Relaxed structures from a DFT study of interstitial H near the interface of amorphous HfO2 on amorphous Al2O3

They can include metastable forms and reference structures, such as a clean host or a free molecule. Learned potentials proposed many of the starting structures, and made any amorphous part.

A periodic cell (Al52HHf40O158, charge -1), relaxed in r2SCAN:
251
Lattice="11 0 0 0 11 0 0 0 23.3476" pbc="T T T"
Al 7.768 5.706 0.007
O 0.787 4.467 0.147
Al 3.328 7.132 0.054
Hf 1.224 9.471 0.25
O 2.468 0.123 0.429
Hf 0.045 6.436 0.415
Hf 4.704 2.257 0.494
O 3.782 5.425 0.547
O 9.681 3 0.579
O 7.012 7.22 0.605
Hf 8.149 1.804 0.822
Hf 4.449 9.988 1.02
Hf 7.98 8.888 1.11
O 1.705 7.606 1.222
O 9.843 7.982 1.253
O 1.085 1.95 1.446
O 4.392 7.805 1.389
O 8.56 10.939 1.477
O 7.452 4.97 1.613
Hf 5.366 5.801 1.879
O 6.25 9.796 1.866
O 5.035 3.72 2.006
O 4.321 1.135 2.074
O 10.209 5.403 2.092
O 0.667 9.964 2.153
Hf 0.087 3.457 2.371
O 6.969 1.721 2.599
O 3.268 9.889 2.619
Hf 2.127 0.715 2.804
O 1.627 4.39 3.097
Hf 2.872 7.968 3.13
Hf 10.583 8.521 3.138
O 8.396 9.052 3.186
Hf 8.471 5.243 3.34
O 3.89 6.231 3.363
Hf 7.374 10.891 3.399
O 6.58 6.466 3.507
O 9.414 3.438 3.62
Hf 5.175 2.533 3.677
O 0.485 1.632 3.758
O 1.077 7.363 3.777
O 3.3 1.731 4.239
O 9.422 6.995 4.151
O 7.005 3.963 4.371
H 1.636 10.724 4.361
O 8.896 0.591 4.536
Hf 2.63 5.085 4.625
O 4.467 4.132 4.661
Hf 7.473 7.905 4.747
O 6.39 9.747 4.795
O 10.664 9.34 4.947
O 3.294 8.474 5.004
Hf 8.306 2.517 5.108
Hf 10.935 0.358 5.202
O 6.387 1.566 5.175
O 1.937 3.484 5.648
Hf 5.738 5.506 5.617
O 7.774 6.002 5.707
O 5.795 7.551 5.908
O 1.367 6.056 6.025
Hf 10.587 7.227 5.992
O 4.263 0.263 6.144
O 10.089 5.125 6.091
Hf 4.705 9.278 6.05
O 10.321 2.171 6.205
O 8.608 8.539 6.245
Hf 2.821 1.74 6.319
O 3.843 5.838 6.484
O 1.432 0.201 6.691
O 8.111 3.22 6.962
Hf 0.632 4.163 7.015
O 4.429 2.857 7.066
Hf 5.74 1.233 7.234
O 0.994 8.282 7.207
O 7.789 0.863 7.433
O 9.946 10.681 7.399
O 6.311 5.048 7.529
Hf 8.47 5.156 7.468
Hf 8.024 9.864 7.528
Hf 2.591 6.97 7.608
O 5.959 10.139 7.735
O 9.711 6.928 7.832
O 1.623 2.502 7.924
O 3.74 8.714 7.862
Hf 9.494 1.804 8.058
Hf 0.697 10.011 8.227
O 10.099 3.855 8.426
O 1.53 5.383 8.396
O 3.853 0.84 8.64
Hf 4.969 4.085 8.691
O 6.055 2.36 8.975
O 4.167 5.939 9.329
O 8.403 9.248 9.338
O 0.043 0.861 9.369
Hf 4.295 9.967 9.419
O 8.402 5.531 9.526
Hf 2.214 1.706 9.67
O 3.239 3.554 9.705
O 2.14 10.381 9.702
Hf 9.48 7.369 9.818
O 0.029 8.747 9.807
O 2.253 7.34 9.935
O 8.902 2.206 9.979
O 5.802 8.486 10.038
Hf 2.213 5.259 10.279
O 5.855 10.97 10.442
Hf 9.599 4.081 10.504
O 0.825 3.8 10.563
O 5.656 4.011 10.804
Hf 5.617 1.909 10.909
Hf 4.537 7.183 10.887
O 10.567 6.082 10.987
Hf 7.274 9.616 11.04
O 3.635 9.011 11.227
Hf 10.203 0.873 11.276
O 3.725 1.522 11.273
Hf 1.52 8.915 11.279
O 8.415 7.89 11.473
O 1.287 1.465 11.623
O 8.256 0.302 11.751
O 8.266 4.461 12.042
O 3.222 5.965 12.015
O 6.157 6.528 12.03
O 10.174 2.727 12.108
Al 6.538 4.791 12.066
O 10.982 10.121 12.074
Al 0.877 3.207 12.24
O 6.482 2.086 12.724
Al 2.745 1.227 12.757
Al 10.761 6.303 12.753
O 1.13 7.479 12.812
Al 7.52 7.354 12.959
O 6.874 9.112 12.988
O 0.638 4.798 13.116
O 2.132 10.476 13.218
Al 8.135 1.33 13.328
O 2.251 2.937 13.373
O 9.085 6.356 13.558
Al 2.733 6.626 13.624
O 4.251 0.658 13.678
O 9.837 0.733 13.675
O 6.599 4.607 13.855
Al 0.345 10.662 13.854
Al 8.389 4.548 13.969
O 3.551 8.201 13.991
Al 5.643 1.542 14.22
O 8.649 2.811 14.294
Al 3.575 10.02 14.263
O 7.042 0.469 14.534
O 4.38 5.87 14.49
Al 1.534 4.095 14.691
O 6.766 7.316 14.733
Al 6.847 9.701 14.667
O 0.877 1.198 14.885
Al 10.234 2.109 14.917
Al 4.905 7.536 15.018
Al 5.402 4.621 15.133
O 1.952 5.849 15.083
O 10.837 9.631 15.21
O 5.187 9.499 15.288
O 5.242 2.818 15.39
O 10.847 3.802 15.358
O 8.24 9.169 15.624
O 8.432 5.195 15.794
O 3.051 10.774 15.791
Al 8.219 7.288 15.884
Al 2.196 1.326 16.049
O 2.413 3.187 15.995
O 9.994 7.068 16.206
O 9.656 1.201 16.325
Al 10.254 5.173 16.446
Al 9.338 10.402 16.36
Al 0.072 8.443 16.501
O 4.33 7.359 16.687
Al 2.272 6.251 16.826
O 5.866 4.886 16.888
Al 4.348 10.284 17.003
Al 5.514 2.398 17.158
O 1.633 7.917 17.169
O 5.288 0.727 17.268
Al 7.653 4.649 17.341
O 7.259 2.835 17.371
O 0.723 5.509 17.375
O 7.385 7.154 17.489
Al 8.528 1.642 17.577
O 10.364 9.674 17.642
O 8.03 10.961 17.618
O 2.485 1.533 17.756
Al 2.548 3.377 17.787
Al 5.638 7.616 17.82
O 9.582 4.366 17.937
O 3.203 5.17 17.894
O 5.554 9.339 18.033
O 2.971 10.048 18.223
O 4.409 3.153 18.406
Al 4.909 4.969 18.463
Al 2.112 8.641 18.719
Al 6.911 10.223 18.721
O 1.161 3.541 18.935
O 9.16 2.036 19.145
Al 0.158 5.058 19.064
O 7.629 5.112 19.085
O 5.341 6.572 19.178
Al 2.692 0.489 19.264
Al 8.036 6.947 19.284
Al 10.693 10.341 19.26
O 0.854 0.608 19.542
O 9.759 6.844 19.542
O 7.689 8.832 19.515
Al 8.833 3.826 19.61
O 0.676 8.957 19.727
O 1.139 6.249 19.995
O 3.08 7.905 19.959
O 6.718 0.411 20.09
Al 0.979 2.294 20.168
O 2.74 1.983 20.287
O 5.36 4.417 20.267
Al 3.979 3.191 20.413
O 9.433 10.75 20.396
Al 8.275 1.262 20.54
Al 0.015 7.522 20.545
O 10.273 4.22 20.572
O 3.785 10.633 20.565
Al 2.711 6.304 20.815
O 7.839 3.016 20.86
Al 5.747 6.066 20.99
O 7.288 6.96 21.008
O 2.995 4.531 21.113
Al 7.271 8.694 21.226
Al 4.014 8.865 21.152
Al 5.3 0.295 21.281
O 5.098 2.201 21.389
O 5.693 9.37 21.517
Al 6.388 3.459 21.65
O 4.359 6.948 21.725
O 0.488 2.392 21.874
Al 9.533 10.601 22.15
O 8.473 0.99 22.318
O 0.071 8.043 22.261
Al 10.407 3.835 22.422
O 6.416 5.068 22.398
O 1.974 6.344 22.463
O 8.385 9.28 22.47
O 9.443 5.491 22.787
O 3.164 8.917 22.787
O 0.119 10.903 22.769
Al 2.519 4.554 22.902
O 5.199 0.371 23.075
Al 1.466 1.527 23.144
O 2.918 2.791 23.129
O 6.614 2.717 23.308

A periodic cell (Al52HHf40O158, charge -1), relaxed in r2SCAN:
251
Lattice="11 0 0 0 11 0 0 0 23.3476" pbc="T T T"
Al 3.313 7.182 0.049
O 0.751 4.532 0.149
Hf 0.036 6.573 0.272
Hf 1.208 9.519 0.326
Hf 4.696 2.262 0.437
O 2.41 0.181 0.531
O 9.655 3.091 0.52
O 3.757 5.465 0.547
O 7.099 7.301 0.606
Hf 8.163 1.82 0.82
Hf 8.045 8.995 1.131
Hf 4.546 10.012 1.074
O 1.739 7.628 1.188
O 10.008 8.214 1.178
O 4.421 7.829 1.378
O 8.652 10.957 1.355
O 7.442 5.008 1.575
O 0.975 1.959 1.666
Hf 5.351 5.803 1.863
O 6.33 9.877 1.909
O 4.374 1.101 1.996
O 5.043 3.718 1.958
O 10.166 5.641 1.986
Hf 0.062 3.784 2.141
O 0.825 9.921 2.316
O 6.982 1.68 2.546
O 3.378 9.905 2.71
Hf 2.275 0.7 2.754
O 1.643 4.441 3.026
Hf 2.876 7.956 3.12
Hf 10.627 8.431 3.159
O 8.454 9.089 3.234
Hf 8.431 5.302 3.314
O 3.892 6.236 3.351
O 9.564 3.589 3.542
O 6.576 6.474 3.494
Hf 5.291 2.559 3.631
Hf 7.456 10.936 3.575
O 1.107 7.251 3.716
O 9.221 0.903 4.03
O 3.444 1.791 4.103
O 9.408 6.974 4.146
O 7.047 3.922 4.268
O 1.193 0.803 4.435
O 4.512 4.169 4.59
Hf 2.62 5.048 4.612
O 6.293 9.643 4.737
Hf 7.468 7.897 4.767
Hf 8.438 2.577 5.004
O 3.205 8.378 5.035
O 10.69 9.165 5.025
O 6.581 1.434 5.071
Hf 10.589 0.128 5.461
O 1.827 3.438 5.523
Hf 5.755 5.491 5.59
H 8.409 10.606 5.621
O 7.776 5.912 5.652
O 5.743 7.485 5.896
Hf 2.572 1.543 6.034
O 1.396 6.023 6.031
Hf 4.642 9.234 6.033
O 4.159 0.206 6.055
O 10.086 5.039 6.077
Hf 10.554 7.147 6.06
O 10.237 2.06 6.211
O 8.561 8.329 6.358
O 3.86 5.576 6.663
O 4.284 2.734 6.84
O 1.364 10.998 6.781
O 8.091 3.147 6.898
Hf 0.636 4.095 7.019
Hf 5.588 1.208 7.275
O 0.925 8.194 7.296
Hf 7.922 9.868 7.433
O 6.315 4.988 7.492
Hf 8.447 5.074 7.477
O 9.894 10.648 7.473
Hf 2.546 6.942 7.676
O 5.867 10.071 7.65
O 7.626 0.856 7.775
O 1.628 2.403 7.815
O 9.741 6.779 7.876
O 3.706 8.658 7.875
Hf 9.365 1.794 8.122
Hf 4.657 4.146 8.311
Hf 0.648 9.945 8.324
O 10.058 3.807 8.416
O 1.541 5.273 8.384
O 3.895 0.774 8.648
O 5.848 2.543 8.85
O 4.083 5.954 9.3
O 8.346 9.195 9.272
O 0.011 0.858 9.38
Hf 4.305 9.91 9.443
O 8.351 5.487 9.532
Hf 2.209 1.659 9.609
O 3.203 3.521 9.669
O 2.128 10.348 9.732
Hf 9.412 7.356 9.818
O 2.067 7.287 9.862
O 10.943 8.737 9.896
O 8.846 2.227 10.029
O 5.798 8.472 10.033
Hf 2.176 5.253 10.299
O 5.87 0.01 10.384
Hf 9.572 4.09 10.529
O 0.779 3.812 10.557
Hf 5.539 2.033 10.799
O 5.536 4.053 10.946
Hf 4.62 7.094 10.887
O 10.505 6.08 11.007
Hf 7.279 9.655 10.999
O 3.699 1.488 11.23
O 3.612 8.878 11.188
Hf 10.218 0.863 11.292
Hf 1.494 8.866 11.295
O 8.397 7.913 11.479
O 1.288 1.476 11.594
O 8.292 0.273 11.749
O 3.2 6.009 11.995
O 10.168 2.719 12.13
O 8.269 4.471 12.081
Al 6.535 4.771 12.119
O 6.188 6.523 12.064
O 0.001 10.127 12.097
Al 0.87 3.201 12.228
O 6.485 2.071 12.642
Al 2.746 1.23 12.727
Al 10.736 6.303 12.76
O 1.109 7.474 12.829
Al 7.521 7.392 12.966
O 6.846 9.138 12.966
O 0.641 4.805 13.1
O 2.138 10.49 13.224
Al 8.128 1.344 13.295
O 2.248 2.942 13.358
O 9.077 6.384 13.581
Al 2.728 6.65 13.62
O 4.25 0.675 13.653
O 9.828 0.734 13.688
O 6.601 4.602 13.899
Al 0.351 10.677 13.864
Al 8.389 4.558 13.993
O 3.54 8.225 14
Al 5.644 1.578 14.149
O 8.633 2.816 14.296
Al 3.581 10.049 14.263
O 7.028 0.501 14.515
O 4.374 5.886 14.469
Al 6.837 9.735 14.641
Al 1.525 4.113 14.673
O 6.758 7.34 14.731
O 0.872 1.221 14.884
Al 10.222 2.123 14.905
Al 4.9 7.554 15.008
Al 5.372 4.623 15.133
O 1.95 5.865 15.074
O 10.841 9.648 15.216
O 10.834 3.826 15.342
O 5.184 9.523 15.291
O 5.224 2.811 15.38
O 8.235 9.198 15.6
O 8.435 5.215 15.8
O 3.071 10.825 15.787
Al 8.214 7.32 15.873
Al 2.195 1.362 16.037
O 2.406 3.221 15.989
O 9.985 7.093 16.218
O 9.659 1.224 16.327
Al 9.333 10.427 16.344
Al 10.252 5.197 16.44
Al 0.063 8.467 16.51
O 4.309 7.358 16.674
Al 2.283 6.276 16.813
O 5.847 4.903 16.879
Al 4.351 10.318 17
Al 5.509 2.408 17.15
O 1.631 7.937 17.163
O 5.304 0.738 17.346
Al 7.633 4.675 17.323
O 7.253 2.862 17.358
O 0.732 5.52 17.36
O 7.365 7.182 17.474
Al 8.518 1.662 17.561
O 10.349 9.707 17.639
O 8.017 10.985 17.604
O 2.478 1.566 17.749
Al 2.536 3.405 17.784
Al 5.619 7.631 17.805
O 9.594 4.391 17.94
O 3.196 5.193 17.903
O 5.532 9.347 18.025
O 2.966 10.085 18.209
O 4.409 3.176 18.407
Al 4.906 4.99 18.458
Al 2.121 8.674 18.699
Al 6.876 10.263 18.697
O 1.166 3.562 18.955
Al 0.154 5.067 19.038
O 9.143 2.06 19.132
O 7.617 5.142 19.061
O 5.325 6.597 19.172
Al 2.686 0.523 19.254
Al 8.017 6.988 19.263
Al 10.685 10.386 19.252
O 9.74 6.886 19.507
O 7.67 8.873 19.502
O 0.853 0.646 19.556
Al 8.816 3.852 19.582
O 0.68 8.999 19.685
O 1.122 6.267 19.981
O 3.063 7.934 19.958
O 6.705 0.445 20.084
Al 0.992 2.321 20.202
O 2.747 2.012 20.287
O 5.351 4.449 20.269
Al 3.978 3.224 20.399
O 9.448 10.788 20.415
Al 8.268 1.291 20.527
O 10.257 4.245 20.55
Al 0.008 7.569 20.474
O 3.77 10.663 20.554
O 7.821 3.057 20.839
Al 2.695 6.328 20.802
Al 5.728 6.107 20.983
O 7.276 6.989 20.994
O 2.987 4.548 21.136
Al 7.265 8.728 21.216
Al 3.985 8.905 21.161
Al 5.291 0.306 21.26
O 5.067 2.247 21.427
O 5.676 9.386 21.494
Al 6.386 3.499 21.658
O 4.333 6.98 21.729
O 0.478 2.441 21.912
O 0.07 8.11 22.183
Al 9.52 10.652 22.181
O 8.467 1.05 22.296
Al 10.364 3.894 22.362
O 6.393 5.115 22.406
O 1.949 6.373 22.447
O 8.378 9.318 22.452
O 9.435 5.567 22.72
O 3.138 8.979 22.802
Al 2.509 4.581 22.913
O 0.094 10.974 22.864
O 5.182 0.365 23.045
O 2.833 2.815 23.234
Al 1.342 1.566 23.279
O 6.618 2.732 23.3
Al 7.764 5.778 23.325

A periodic cell (Al52HHf40O158, net moment 1 μB), relaxed in r2SCAN:
251
Lattice="11 0 0 0 11 0 0 0 23.3476" pbc="T T T"
Al 3.31 7.164 0.026
O 0.753 4.529 0.134
Hf 0.039 6.565 0.258
Hf 1.188 9.504 0.278
O 2.387 0.171 0.45
Hf 4.67 2.303 0.422
O 9.669 3.09 0.485
O 3.751 5.455 0.536
O 7.056 7.269 0.612
Hf 8.186 1.831 0.783
Hf 4.508 10.004 0.992
Hf 8.024 8.96 1.13
O 1.718 7.637 1.179
O 10 8.206 1.161
O 4.41 7.815 1.352
O 8.551 10.958 1.444
O 0.948 1.931 1.611
O 7.497 5.001 1.563
Hf 5.391 5.828 1.834
O 5.093 3.753 1.934
O 6.262 9.815 1.892
O 4.281 1.161 1.96
O 10.21 5.629 2
Hf 0.09 3.772 2.135
O 0.786 9.979 2.269
O 7.189 1.836 2.624
O 3.333 9.907 2.605
Hf 2.216 0.66 2.661
O 1.67 4.353 3.074
Hf 2.923 7.944 3.092
Hf 10.647 8.419 3.136
O 8.407 9.024 3.195
Hf 8.465 5.271 3.3
O 3.931 6.219 3.348
O 9.585 3.499 3.519
O 6.622 6.461 3.494
Hf 7.321 10.937 3.453
Hf 5.467 2.594 3.596
O 1.16 7.278 3.717
O 3.61 1.638 4.229
O 9.46 6.958 4.158
O 7.112 3.962 4.307
O 1.268 0.883 4.398
O 9.001 0.61 4.517
H 4.098 0.812 4.478
O 4.542 4.111 4.637
Hf 2.687 5.038 4.635
Hf 7.532 7.902 4.775
O 3.326 8.558 4.927
O 10.771 9.21 4.963
Hf 8.466 2.538 5.065
O 6.609 9.782 5.082
O 6.545 1.611 5.236
Hf 10.797 0.145 5.467
O 1.96 3.406 5.606
Hf 5.75 5.497 5.606
O 7.781 5.993 5.735
O 5.799 7.534 5.863
O 1.359 5.977 6.014
Hf 10.562 7.139 6.049
O 4.25 0.221 6.082
O 10.062 5.026 6.072
Hf 4.71 9.224 6.105
O 10.348 2.122 6.217
Hf 2.682 1.609 6.315
O 8.713 8.455 6.282
O 3.841 5.838 6.437
O 1.438 0.005 6.839
O 8.13 3.146 6.943
O 4.353 2.784 7.047
Hf 0.622 4.09 6.986
Hf 5.726 1.23 7.19
O 0.955 8.18 7.274
O 9.912 10.61 7.383
O 6.285 4.964 7.499
Hf 8.445 5.078 7.481
Hf 7.923 9.807 7.475
O 7.759 0.798 7.56
Hf 2.565 6.9 7.642
O 5.878 10.128 7.772
O 1.571 2.418 7.896
O 9.714 6.796 7.864
O 3.72 8.65 7.857
Hf 9.45 1.776 8.103
Hf 0.634 9.896 8.346
O 10.084 3.807 8.431
O 1.517 5.29 8.383
O 3.77 0.772 8.606
Hf 4.904 4.018 8.651
O 6.001 2.313 8.954
O 4.12 5.885 9.284
O 8.341 9.171 9.275
O 10.983 0.783 9.383
Hf 4.26 9.93 9.428
O 8.344 5.463 9.531
Hf 2.181 1.643 9.663
O 3.192 3.492 9.691
O 2.098 10.31 9.747
Hf 9.418 7.3 9.829
O 2.214 7.282 9.919
O 10.971 8.659 9.894
O 8.863 2.174 9.996
O 5.768 8.442 10.017
Hf 2.178 5.204 10.282
O 5.807 10.93 10.449
Hf 9.572 4.045 10.52
O 0.787 3.756 10.561
O 5.611 3.973 10.787
Hf 5.588 1.876 10.902
Hf 4.515 7.125 10.859
O 10.513 6.026 10.997
Hf 7.241 9.58 11.015
O 3.695 1.47 11.246
O 3.613 8.938 11.231
Hf 10.17 0.83 11.303
Hf 1.5 8.864 11.337
O 8.367 7.857 11.464
O 1.26 1.426 11.618
O 8.222 0.26 11.744
O 8.232 4.42 12.042
O 3.197 5.925 12.002
O 6.125 6.485 12.013
O 10.148 2.692 12.119
Al 6.502 4.746 12.053
O 10.962 10.088 12.092
Al 0.854 3.165 12.238
Al 2.726 1.194 12.743
O 6.457 2.066 12.713
Al 10.726 6.259 12.759
O 1.101 7.428 12.82
Al 7.474 7.323 12.95
O 6.828 9.084 12.964
O 0.619 4.761 13.105
O 2.113 10.439 13.211
Al 8.103 1.306 13.325
O 2.237 2.905 13.36
O 9.049 6.327 13.548
Al 2.724 6.589 13.618
O 4.235 0.63 13.652
O 9.807 0.709 13.668
O 6.562 4.578 13.845
Al 0.325 10.644 13.86
Al 8.351 4.522 13.964
O 3.519 8.177 13.989
Al 5.614 1.522 14.209
O 8.614 2.787 14.293
Al 3.559 9.997 14.256
O 7.01 0.445 14.524
O 4.353 5.85 14.477
Al 6.817 9.677 14.643
Al 1.509 4.076 14.677
O 6.734 7.298 14.72
O 0.853 1.184 14.873
Al 10.206 2.095 14.905
Al 4.876 7.516 15.01
Al 5.367 4.596 15.122
O 1.931 5.825 15.069
O 10.811 9.612 15.2
O 10.821 3.786 15.345
O 5.16 9.481 15.28
O 5.211 2.791 15.388
O 8.212 9.154 15.602
O 8.405 5.184 15.779
O 3.046 10.787 15.773
Al 8.194 7.277 15.867
Al 2.175 1.327 16.036
O 2.392 3.183 15.984
O 9.968 7.054 16.191
O 9.635 1.185 16.313
Al 9.305 10.388 16.342
Al 10.234 5.166 16.424
Al 0.045 8.429 16.491
O 4.294 7.331 16.678
Al 2.266 6.246 16.805
O 5.836 4.874 16.872
Al 4.332 10.292 16.989
O 1.616 7.911 17.143
Al 5.497 2.392 17.158
O 5.285 0.719 17.302
Al 7.624 4.651 17.32
O 0.711 5.497 17.348
O 7.241 2.835 17.362
O 7.351 7.153 17.469
Al 8.505 1.634 17.558
O 10.333 9.668 17.622
O 8.004 10.955 17.606
O 2.469 1.538 17.745
Al 2.525 3.379 17.776
Al 5.608 7.613 17.803
O 9.568 4.37 17.922
O 3.182 5.166 17.896
O 5.518 9.331 18.015
O 2.956 10.062 18.2
O 4.396 3.154 18.41
Al 4.895 4.973 18.451
Al 2.112 8.648 18.677
Al 6.863 10.235 18.699
O 1.147 3.539 18.937
Al 0.141 5.049 19.026
O 9.14 2.039 19.125
O 7.603 5.12 19.061
Al 2.68 0.498 19.248
O 5.32 6.578 19.171
Al 10.681 10.359 19.222
Al 7.997 6.962 19.264
O 0.844 0.617 19.543
O 9.72 6.883 19.498
O 7.626 8.837 19.51
Al 8.804 3.831 19.573
O 0.677 8.979 19.668
O 3.06 7.917 19.938
O 1.109 6.254 19.965
O 6.693 0.427 20.079
Al 0.982 2.294 20.173
O 2.736 1.99 20.281
O 5.347 4.43 20.264
Al 3.965 3.209 20.388
O 9.427 10.746 20.371
Al 8.262 1.267 20.516
O 10.239 4.253 20.532
Al 10.995 7.556 20.456
O 3.777 10.646 20.541
O 7.822 3.031 20.841
Al 2.685 6.317 20.778
Al 5.716 6.082 20.981
O 7.269 6.959 21.015
O 2.978 4.543 21.114
Al 3.983 8.887 21.139
Al 7.243 8.7 21.227
Al 5.286 0.305 21.261
O 5.056 2.241 21.422
O 5.663 9.376 21.536
Al 6.383 3.479 21.648
O 4.326 6.969 21.716
O 0.459 2.435 21.873
Al 9.518 10.601 22.123
O 0.068 8.113 22.166
O 8.477 1.002 22.282
Al 10.367 3.895 22.336
O 6.376 5.089 22.413
O 1.941 6.371 22.429
O 8.372 9.288 22.453
O 9.438 5.572 22.712
O 3.13 8.963 22.779
O 0.064 10.96 22.835
Al 2.504 4.582 22.891
O 5.187 0.394 23.046
Al 1.326 1.56 23.219
O 2.808 2.815 23.202
O 6.626 2.709 23.296
Al 7.763 5.769 23.298
